Relaxed surfaces of Ru4Ta2GeSn (I41/amd)

Miller indices refer to the conventional cell with roughly a = 6.0 Å, c = 13.7 Å. A slab's termination, or an adsorbate's site, needn't be the most stable one. Unless it was free, the lattice is the bulk crystal's, which may come from another functional.

A (102) slab (10 Ge, 40 Ru, 10 Sn and 20 Ta atoms), relaxed in r2SCAN:
80
Lattice="5.9771 0 0 0 18.1974 0 0 0 23.9866" pbc="T T F"
Sn 2.989 2.618 7.127
Sn 2.989 16.23 7.126
Ge 2.989 7.209 7.384
Ge 2.989 11.72 7.4
Ta 0 2.625 7.622
Ru 1.541 4.997 7.64
Ru 4.436 4.997 7.64
Ta 0 7.199 7.616
Ta 0 11.689 7.592
Ta 0 16.22 7.596
Ru 1.469 0.337 7.705
Ru 4.508 0.337 7.705
Ru 1.568 9.445 7.68
Ru 4.41 9.445 7.68
Ru 1.499 13.912 7.729
Ru 4.478 13.912 7.729
Ge 0 0.323 9.729
Ta 2.989 0.31 9.658
Ta 2.989 4.853 9.672
Ta 2.989 9.441 9.736
Ge 0 13.986 9.746
Ta 2.989 13.992 9.715
Ru 1.467 16.245 9.737
Ru 4.51 16.245 9.737
Ru 1.51 2.567 9.78
Ru 4.467 2.567 9.78
Sn 0 4.867 9.763
Ru 1.529 7.156 9.816
Ru 4.449 7.156 9.816
Sn 0 9.432 9.799
Ru 1.48 11.742 9.768
Ru 4.497 11.742 9.768
Ru 1.483 0.367 11.918
Ru 4.494 0.367 11.918
Ta 0 2.597 11.961
Ge 2.989 2.595 11.971
Ru 1.531 4.861 11.993
Ru 4.446 4.861 11.993
Ta 0 7.124 12.025
Ge 2.989 7.126 12.015
Ta 0 11.678 12.035
Sn 2.989 11.673 12.011
Ru 1.44 13.96 11.993
Ru 4.537 13.96 11.993
Ta 0 16.241 11.952
Sn 2.989 16.246 11.976
Ru 1.483 9.355 12.068
Ru 4.494 9.355 12.068
Sn 0 0.289 14.187
Ru 1.529 2.565 14.171
Ru 4.449 2.565 14.171
Sn 0 4.854 14.224
Ru 1.51 7.154 14.207
Ru 4.467 7.154 14.207
Ru 1.467 11.674 14.25
Ru 4.51 11.674 14.25
Ge 0 13.933 14.241
Ru 1.48 16.177 14.219
Ru 4.497 16.177 14.219
Ta 2.989 0.28 14.25
Ta 2.989 4.869 14.315
Ge 0 9.398 14.258
Ta 2.989 9.412 14.329
Ta 2.989 13.927 14.271
Ru 1.568 0.276 16.307
Ru 4.41 0.276 16.307
Ru 1.541 4.724 16.347
Ru 4.436 4.724 16.347
Ru 1.469 9.384 16.282
Ru 4.508 9.384 16.282
Ru 1.499 14.007 16.258
Ru 4.478 14.007 16.258
Ta 0 2.523 16.37
Ta 0 7.097 16.365
Ta 0 11.699 16.39
Ta 0 16.23 16.394
Ge 2.989 2.513 16.603
Ge 2.989 16.199 16.587
Sn 2.989 7.103 16.859
Sn 2.989 11.689 16.861

A (103) slab (12 Ge, 48 Ru, 12 Sn and 24 Ta atoms), relaxed in r2SCAN:
96
Lattice="11.678 0 0 3.0593 11.5562 0 0 0 25.7964" pbc="T T F"
Ru 1.036 1.574 7.76
Ge 3.35 2.281 7.847
Ru 2.565 7.352 7.76
Ge 4.88 8.059 7.847
Ta 3.932 5.239 8.122
Ta 5.462 11.017 8.122
Sn 7.343 1.116 8.517
Sn 8.873 6.894 8.517
Ru 4.724 0.292 8.715
Ru 5.506 3.174 8.7
Ru 6.254 6.071 8.715
Ru 7.036 8.953 8.7
Ta 8.01 4.037 9.01
Ta 9.539 9.815 9.01
Sn 12.867 5.715 9.299
Sn 14.397 11.493 9.299
Ru 9.68 2.065 9.558
Ru 10.407 4.898 9.606
Ru 11.21 7.843 9.558
Ru 11.937 10.676 9.606
Ta 12.197 2.911 9.748
Ta 13.726 8.689 9.748
Ru 2.318 0.935 10.242
Ru 3.057 3.894 10.236
Ru 3.848 6.713 10.242
Ru 4.587 9.672 10.236
Ta 4.777 1.839 10.696
Ge 5.545 4.708 10.731
Ta 6.307 7.617 10.696
Ge 7.075 10.486 10.731
Ru 7.26 2.74 11.148
Ru 8.79 8.518 11.148
Ru 7.979 5.568 11.157
Ru 9.508 11.346 11.157
Ta 8.96 0.71 11.575
Ge 9.743 3.587 11.614
Ta 10.489 6.488 11.575
Ge 11.272 9.365 11.614
Ru 11.442 1.591 11.978
Ru 12.204 4.524 12.009
Ru 12.972 7.369 11.978
Ru 13.734 10.302 12.009
Sn 2.271 2.51 12.437
Ta 2.989 5.4 12.398
Sn 3.801 8.289 12.437
Ta 4.519 11.178 12.398
Ru 3.96 0.442 12.893
Ru 4.791 3.425 12.904
Ru 5.49 6.22 12.893
Ru 6.32 9.203 12.904
Sn 6.479 1.356 13.36
Ta 7.291 4.245 13.399
Sn 8.009 7.134 13.36
Ta 8.821 10.023 13.399
Ru 8.987 2.276 13.818
Ru 9.754 5.121 13.787
Ru 10.516 8.054 13.818
Ru 11.284 10.899 13.787
Ge 10.686 0.279 14.183
Ta 11.469 3.157 14.222
Ge 12.216 6.057 14.183
Ta 12.999 8.935 14.222
Ru 1.49 1.127 14.648
Ru 2.302 4.076 14.64
Ru 3.02 6.905 14.648
Ru 3.831 9.854 14.64
Ta 3.974 2.027 15.101
Ge 4.735 4.937 15.066
Ta 5.503 7.805 15.101
Ge 6.265 10.715 15.066
Ru 6.433 2.931 15.554
Ru 7.223 5.751 15.56
Ru 7.962 8.71 15.554
Ru 8.753 11.529 15.56
Ta 8.232 0.956 16.048
Ta 9.762 6.734 16.048
Ru 10.749 1.802 16.239
Ru 11.551 4.747 16.19
Ru 12.278 7.58 16.239
Ru 13.081 10.525 16.19
Sn 9.091 3.93 16.497
Sn 10.621 9.708 16.497
Ta 2.271 5.608 16.786
Ta 3.8 11.386 16.786
Ru 3.245 0.692 17.096
Ru 4.027 3.574 17.081
Ru 4.775 6.47 17.096
Ru 5.556 9.352 17.081
Sn 1.408 2.751 17.28
Sn 2.937 8.529 17.28
Ta 6.349 4.405 17.675
Ta 7.878 10.183 17.675
Ge 5.401 1.585 17.949
Ge 6.93 7.363 17.949
Ru 7.715 2.292 18.036
Ru 9.245 8.07 18.036

A (114) slab (8 Ge, 32 Ru, 8 Sn and 16 Ta atoms), relaxed in r2SCAN:
64
Lattice="8.4529 0 0 4.2265 10.8864 0 0 0 24.2651" pbc="T T F"
Sn 8.47 4.732 7.406
Sn 6.342 8.313 7.502
Ru 4.218 2.159 7.737
Ge 4.203 4.744 7.697
Ta 4.148 10.215 7.734
Ru 8.466 2.034 7.842
Ru 3.994 7.334 7.812
Ru 8.713 7.421 7.809
Ta 8.547 10.211 7.768
Ru 2.102 0.093 8.754
Ta 2.116 3.025 8.813
Ta 6.335 3.06 8.775
Ru 6.369 0.258 8.901
Ge 10.588 8.465 8.895
Ru 10.577 5.619 8.954
Ru 6.325 5.694 8.965
Ta 4.259 6.713 10.145
Ta 8.423 6.672 10.135
Ru 4.229 9.435 10.123
Sn 4.196 1.275 10.193
Ge 8.483 1.306 10.204
Ru 8.454 9.387 10.155
Ru 8.391 3.948 10.268
Ru 4.294 4.002 10.288
Ta 6.346 10.319 11.392
Ta 10.563 10.361 11.436
Ru 2.071 2.194 11.53
Ru 6.374 2.227 11.488
Sn 2.099 4.939 11.495
Ge 6.361 4.959 11.451
Ru 6.384 7.643 11.459
Ru 10.518 7.705 11.458
Ru 8.495 0.409 12.735
Ru 4.192 0.376 12.778
Ta 4.229 3.128 12.829
Ru 4.275 5.784 12.807
Ru 8.409 5.846 12.806
Ge 8.432 8.53 12.814
Sn 4.24 8.551 12.77
Ta 8.447 3.17 12.873
Ru 6.401 9.541 13.997
Ru 10.499 9.487 13.977
Ge 2.083 1.297 14.061
Sn 6.371 1.328 14.072
Ru 2.111 4.054 14.142
Ru 6.339 4.102 14.11
Ta 6.37 6.817 14.13
Ta 10.533 6.776 14.121
Ru 8.467 7.795 15.3
Ru 4.215 7.87 15.311
Ru 4.198 2.345 15.365
Ge 4.205 5.024 15.371
Ru 8.464 2.51 15.511
Ta 8.457 10.429 15.49
Ta 4.224 10.464 15.452
Ru 2.101 0.569 16.424
Ru 6.349 0.444 16.528
Ta 2.192 3.275 16.531
Ta 6.245 3.279 16.497
Ru 6.079 6.068 16.456
Ru 10.799 6.156 16.453
Ge 10.59 8.745 16.568
Sn 8.45 5.176 16.764
Sn 6.322 8.758 16.86

A (213) slab (10 Ge, 40 Ru, 10 Sn and 20 Ta atoms), relaxed in r2SCAN:
80
Lattice="8.0575 0 0 2.2169 13.1801 0 0 0 26.3635" pbc="T T F"
Ru 4.337 10.703 7.647
Ge 4.576 1.834 7.948
Ta 5.836 8.512 7.911
Sn 8.621 3.881 8.111
Ru 7.183 6.254 8.221
Ru 8.114 12.876 8.15
Ta 1.809 10.588 8.359
Sn 4.477 5.904 8.555
Ge 8.762 8.066 8.576
Ru 2.079 1.634 8.694
Ru 3.222 8.335 8.769
Ta 5.652 12.502 8.833
Ru 7.236 10.161 9.119
Ta 7.354 1.426 9.267
Ru 5.953 3.64 9.314
Ru 2.968 12.337 9.706
Ta 3.274 3.517 9.846
Ru 1.907 5.768 9.8
Ge 4.467 10.125 10.055
Ru 5.824 7.851 10.3
Ru 4.73 1.238 10.427
Ta 7.286 5.583 10.519
Sn 8.372 12.127 10.604
Ru 1.736 9.826 10.838
Ru 0.577 3.318 10.896
Ta 3.169 7.565 11.123
Sn 2.043 1.002 11.181
Ru 4.556 5.309 11.467
Ru 5.705 11.872 11.522
Ge 6.029 3.07 11.725
Ta 7.158 9.597 11.706
Ru 8.564 7.338 12.028
Ru 7.396 0.821 12.058
Ge 1.915 5.108 12.238
Ta 3.006 11.672 12.287
Ru 3.345 2.881 12.566
Ru 4.482 9.465 12.604
Ta 4.756 0.544 12.942
Sn 5.866 7.137 12.899
Ru 7.305 4.832 13.149
Ru 8.405 11.5 13.214
Ta 0.679 2.608 13.421
Sn 1.786 9.195 13.464
Ru 2.091 0.271 13.798
Ru 3.17 6.867 13.759
Ta 4.647 4.66 14.077
Ge 5.738 11.224 14.125
Ru 6.097 2.33 14.305
Ru 7.146 8.993 14.336
Ge 7.464 0.082 14.639
Ta 8.552 6.735 14.658
Ru 1.947 4.46 14.841
Ru 3.096 11.023 14.897
Sn 3.392 2.149 15.182
Ta 4.483 8.767 15.241
Ru 5.916 6.506 15.526
Ru 7.076 13.014 15.468
Sn 7.338 4.205 15.76
Ta 8.424 10.749 15.845
Ru 0.705 1.913 15.937
Ru 1.828 8.481 16.063
Ge 3.186 6.206 16.309
Ta 4.379 12.815 16.518
Ru 5.746 10.563 16.563
Ru 4.684 3.995 16.657
Ru 9.757 12.692 17.049
Ta 6.139 1.726 17.097
Ru 8.474 6.171 17.245
Ta 2.001 3.83 17.531
Ru 4.431 7.997 17.595
Ru 3.356 1.517 17.669
Ge 6.948 8.266 17.788
Sn 3.175 10.428 17.809
Ta 5.843 5.744 18.004
Ru 8.527 10.077 18.143
Ru 7.595 3.456 18.213
Sn 7.089 12.45 18.253
Ge 0.86 1.318 18.415
Ta 1.817 7.82 18.452
Ru 3.316 5.629 18.716

A (102) slab with C added as an adsorbate (1 C, 8 Ge, 32 Ru, 8 Sn and 16 Ta atoms), relaxed in RPBE with the first 32 atoms held:
65
Lattice="6.0448 0 0 0 18.4255 0 0 0 21.8193" pbc="T T F"
Sn 0 1.103 5.85
Sn 0 5.745 5.887
Ge 0 10.375 6.134
Ge 0 14.941 6.105
Ta 3.022 14.925 6.332
Ta 3.022 1.104 6.37
Ru 1.519 3.425 6.45
Ru 4.526 3.425 6.45
Ta 3.022 5.745 6.444
Ru 1.449 8.13 6.414
Ru 4.595 8.13 6.414
Ta 3.022 10.359 6.411
Ru 1.431 12.648 6.395
Ru 4.614 12.648 6.395
Ru 1.494 17.178 6.412
Ru 4.551 17.178 6.412
Ta 0 17.263 8.445
Ru 1.532 1.109 8.474
Ru 4.513 1.109 8.474
Ta 0 3.408 8.466
Ge 3.022 3.422 8.496
Ta 0 8.01 8.506
Sn 3.022 12.644 8.547
Ta 0 12.651 8.487
Ru 1.517 14.985 8.47
Ru 4.528 14.985 8.47
Ge 3.022 17.255 8.458
Ru 1.483 5.687 8.558
Ru 4.562 5.687 8.558
Sn 3.022 8.022 8.562
Ru 1.465 10.343 8.568
Ru 4.58 10.343 8.568
Ru 1.56 17.25 10.744
Ru 4.485 17.249 10.744
Sn 0 1.142 10.764
Ta 3.023 1.153 10.842
Ru 1.54 3.488 10.777
Ru 4.504 3.489 10.777
Ge 0 5.76 10.811
Ta 3.022 5.76 10.838
Ru 1.49 8.073 10.834
Ru 4.555 8.073 10.834
Ru 1.504 12.602 10.842
Ru 4.541 12.602 10.842
Sn 0 14.941 10.764
Ta 3.022 14.932 10.803
Ge 0 10.34 10.856
Ta 3.022 10.328 10.87
Ta 0 3.607 12.922
Ru 1.51 5.843 12.872
Ru 4.535 5.843 12.872
Ru 1.529 10.432 12.914
Ru 4.516 10.432 12.914
Ru 1.604 14.875 12.912
Ru 4.441 14.875 12.912
Ta 0 17.106 12.925
Ru 1.468 1.333 13.026
Ru 4.578 1.334 13.027
Ta 0 8.115 12.957
Ta 0 12.656 12.998
Ge 3.021 17.226 13.038
Ge 3.022 12.627 13.246
Sn 3.022 3.58 13.52
Sn 3.023 8.123 13.497
C 0 0.427 13.993

A (102) slab with C added as an adsorbate (1 C, 8 Ge, 32 Ru, 8 Sn and 16 Ta atoms), relaxed in RPBE with the first 32 atoms held:
65
Lattice="6.0448 0 0 0 18.4255 0 0 0 21.8193" pbc="T T F"
Sn 0 1.103 5.85
Sn 0 5.745 5.887
Ge 0 10.375 6.134
Ge 0 14.941 6.105
Ta 3.022 14.925 6.332
Ta 3.022 1.104 6.37
Ru 1.519 3.425 6.45
Ru 4.526 3.425 6.45
Ta 3.022 5.745 6.444
Ru 1.449 8.13 6.414
Ru 4.595 8.13 6.414
Ta 3.022 10.359 6.411
Ru 1.431 12.648 6.395
Ru 4.614 12.648 6.395
Ru 1.494 17.178 6.412
Ru 4.551 17.178 6.412
Ta 0 17.263 8.445
Ru 1.532 1.109 8.474
Ru 4.513 1.109 8.474
Ta 0 3.408 8.466
Ge 3.022 3.422 8.496
Ta 0 8.01 8.506
Sn 3.022 12.644 8.547
Ta 0 12.651 8.487
Ru 1.517 14.985 8.47
Ru 4.528 14.985 8.47
Ge 3.022 17.255 8.458
Ru 1.483 5.687 8.558
Ru 4.562 5.687 8.558
Sn 3.022 8.022 8.562
Ru 1.465 10.343 8.568
Ru 4.58 10.343 8.568
Sn 0 1.143 10.743
Ta 3.022 1.143 10.788
Ru 1.541 3.474 10.754
Ru 4.504 3.474 10.754
Ge 0 5.727 10.818
Ta 3.022 5.742 10.848
Ru 1.487 8.031 10.84
Ru 4.558 8.031 10.84
Ge 0 10.311 10.849
Ta 3.022 10.292 10.843
Ru 1.509 12.574 10.839
Ru 4.536 12.574 10.839
Sn 0 14.926 10.786
Ru 1.559 17.243 10.761
Ru 4.486 17.243 10.761
Ta 3.022 14.91 10.892
Ru 1.579 1.158 12.902
Ru 4.466 1.158 12.902
Ta 0 3.46 12.883
Ru 1.505 5.747 12.875
Ru 4.54 5.747 12.875
Ru 1.538 10.328 12.893
Ru 4.506 10.328 12.893
Ta 0 8.029 12.961
Ta 0 12.545 12.999
Ta 0 17.44 12.959
Ge 3.022 12.591 13.077
Ru 1.478 15.235 13.052
Ru 4.567 15.235 13.052
Ge 3.022 17.372 13.24
Sn 3.022 3.485 13.475
Sn 3.022 8.03 13.506
C 0 14.339 14.021

A (102) slab with O added as an adsorbate (8 Ge, 1 O, 32 Ru, 8 Sn and 16 Ta atoms), relaxed in RPBE with the first 32 atoms held:
65
Lattice="6.0448 0 0 0 18.4255 0 0 0 21.8193" pbc="T T F"
Sn 0 1.103 5.85
Sn 0 5.745 5.887
Ge 0 10.375 6.134
Ge 0 14.941 6.105
Ta 3.022 14.925 6.332
Ta 3.022 1.104 6.37
Ru 1.519 3.425 6.45
Ru 4.526 3.425 6.45
Ta 3.022 5.745 6.444
Ru 1.449 8.13 6.414
Ru 4.595 8.13 6.414
Ta 3.022 10.359 6.411
Ru 1.431 12.648 6.395
Ru 4.614 12.648 6.395
Ru 1.494 17.178 6.412
Ru 4.551 17.178 6.412
Ta 0 17.263 8.445
Ru 1.532 1.109 8.474
Ru 4.513 1.109 8.474
Ta 0 3.408 8.466
Ge 3.022 3.422 8.496
Ta 0 8.01 8.506
Sn 3.022 12.644 8.547
Ta 0 12.651 8.487
Ru 1.517 14.985 8.47
Ru 4.528 14.985 8.47
Ge 3.022 17.255 8.458
Ru 1.483 5.687 8.558
Ru 4.562 5.687 8.558
Sn 3.022 8.022 8.562
Ru 1.465 10.343 8.568
Ru 4.58 10.343 8.568
Ru 1.579 17.232 10.661
Ru 4.466 17.232 10.661
Sn 0 1.062 10.771
Ta 3.022 1.114 10.816
Ru 1.53 3.457 10.759
Ru 4.515 3.457 10.759
Ge 0 5.72 10.821
Ru 1.49 8.036 10.839
Ru 4.555 8.036 10.839
Ru 1.496 12.588 10.843
Ru 4.549 12.588 10.843
Ta 3.022 14.947 10.819
Sn 0 14.996 10.793
Ta 3.022 5.724 10.851
Ge 0 10.322 10.856
Ta 3.022 10.324 10.869
Ru 1.579 1.047 12.886
Ru 4.465 1.047 12.886
Ta 0 3.393 12.868
Ru 1.505 5.723 12.863
Ru 4.539 5.723 12.863
Ta 0 8.041 12.943
Ru 1.53 10.384 12.898
Ru 4.515 10.384 12.898
Ru 1.603 14.892 12.904
Ru 4.442 14.892 12.904
Ta 0 12.651 12.979
Ge 3.022 17.202 13.048
Ge 3.022 12.633 13.204
Sn 3.022 3.399 13.434
Ta 0 17.207 13.389
Sn 3.022 8.039 13.464
O 0 17.234 15.135

A (102) slab with O added as an adsorbate (8 Ge, 1 O, 32 Ru, 8 Sn and 16 Ta atoms), relaxed in RPBE with the first 32 atoms held:
65
Lattice="6.0448 0 0 0 18.4255 0 0 0 21.8193" pbc="T T F"
Sn 0 1.103 5.85
Sn 0 5.745 5.887
Ge 0 10.375 6.134
Ge 0 14.941 6.105
Ta 3.022 14.925 6.332
Ta 3.022 1.104 6.37
Ru 1.519 3.425 6.45
Ru 4.526 3.425 6.45
Ta 3.022 5.745 6.444
Ru 1.449 8.13 6.414
Ru 4.595 8.13 6.414
Ta 3.022 10.359 6.411
Ru 1.431 12.648 6.395
Ru 4.614 12.648 6.395
Ru 1.494 17.178 6.412
Ru 4.551 17.178 6.412
Ta 0 17.263 8.445
Ru 1.532 1.109 8.474
Ru 4.513 1.109 8.474
Ta 0 3.408 8.466
Ge 3.022 3.422 8.496
Ta 0 8.01 8.506
Sn 3.022 12.644 8.547
Ta 0 12.651 8.487
Ru 1.517 14.985 8.47
Ru 4.528 14.985 8.47
Ge 3.022 17.255 8.458
Ru 1.483 5.687 8.558
Ru 4.562 5.687 8.558
Sn 3.022 8.022 8.562
Ru 1.465 10.343 8.568
Ru 4.58 10.343 8.568
Sn 6.043 1.129 10.748
Ru 1.558 17.229 10.747
Ru 4.486 17.236 10.737
Ta 3.021 1.138 10.799
Ru 1.54 3.463 10.754
Ru 4.506 3.459 10.755
Ge 0.007 5.723 10.818
Ta 3.029 5.74 10.849
Ru 1.496 8.031 10.839
Ru 4.567 8.024 10.838
Ru 4.558 12.575 10.798
Sn 6.033 14.907 10.785
Ge 0.033 10.348 10.855
Ta 3.042 10.306 10.851
Ru 1.525 12.584 10.868
Ta 2.993 14.921 10.887
Ru 1.564 1.06 12.897
Ru 4.453 1.092 12.898
Ta 6.043 3.416 12.876
Ru 1.518 5.72 12.87
Ru 4.554 5.719 12.869
Ta 0.023 8.019 12.947
Ru 4.584 10.313 12.888
Ru 1.596 10.382 12.899
Ru 4.348 14.895 12.891
Ta 6.039 17.298 12.905
Ru 1.375 15.176 13.029
Ge 3.176 12.51 13.071
Ta 0.054 12.613 13.14
Ge 3.01 17.247 13.16
Sn 3.019 3.43 13.447
Sn 3.046 8.03 13.471
O 0.728 13.716 14.462

A (102) slab (8 Ge, 32 Ru, 8 Sn and 16 Ta atoms), relaxed in RPBE with the first 32 atoms held:
64
Lattice="6.0448 0 0 0 18.4255 0 0 0 21.8193" pbc="T T F"
Sn 0 1.103 5.85
Sn 0 5.745 5.887
Ge 0 10.375 6.134
Ge 0 14.941 6.105
Ta 3.022 14.925 6.332
Ta 3.022 1.104 6.37
Ru 1.519 3.425 6.45
Ru 4.526 3.425 6.45
Ta 3.022 5.745 6.444
Ru 1.449 8.13 6.414
Ru 4.595 8.13 6.414
Ta 3.022 10.359 6.411
Ru 1.431 12.648 6.395
Ru 4.614 12.648 6.395
Ru 1.494 17.178 6.412
Ru 4.551 17.178 6.412
Ta 0 17.263 8.445
Ru 1.532 1.109 8.474
Ru 4.513 1.109 8.474
Ta 0 3.408 8.466
Ge 3.022 3.422 8.496
Ta 0 8.01 8.506
Sn 3.022 12.644 8.547
Ta 0 12.651 8.487
Ru 1.517 14.985 8.47
Ru 4.528 14.985 8.47
Ge 3.022 17.255 8.458
Ru 1.483 5.687 8.558
Ru 4.562 5.687 8.558
Sn 3.022 8.022 8.562
Ru 1.465 10.343 8.568
Ru 4.58 10.343 8.568
Sn 0 1.122 10.756
Ta 3.022 1.134 10.814
Ru 1.54 3.453 10.759
Ru 4.505 3.453 10.759
Ge 0 5.718 10.821
Ru 1.491 8.029 10.846
Ru 4.554 8.029 10.846
Ru 1.506 12.581 10.847
Ru 4.539 12.581 10.847
Sn 0 14.923 10.77
Ta 3.022 14.919 10.83
Ru 1.555 17.225 10.751
Ru 4.489 17.225 10.751
Ta 3.022 5.733 10.852
Ge 0 10.312 10.859
Ta 3.022 10.306 10.873
Ru 1.572 1.003 12.904
Ru 4.473 1.003 12.904
Ta 0 3.395 12.873
Ru 1.505 5.705 12.869
Ru 4.54 5.705 12.869
Ta 0 8.033 12.949
Ru 1.529 10.381 12.906
Ru 4.516 10.381 12.906
Ru 1.591 14.907 12.922
Ru 4.454 14.907 12.922
Ta 0 17.204 12.904
Ta 0 12.636 12.985
Ge 3.022 12.62 13.212
Ge 3.022 17.184 13.183
Sn 3.022 3.386 13.432
Sn 3.022 8.031 13.47
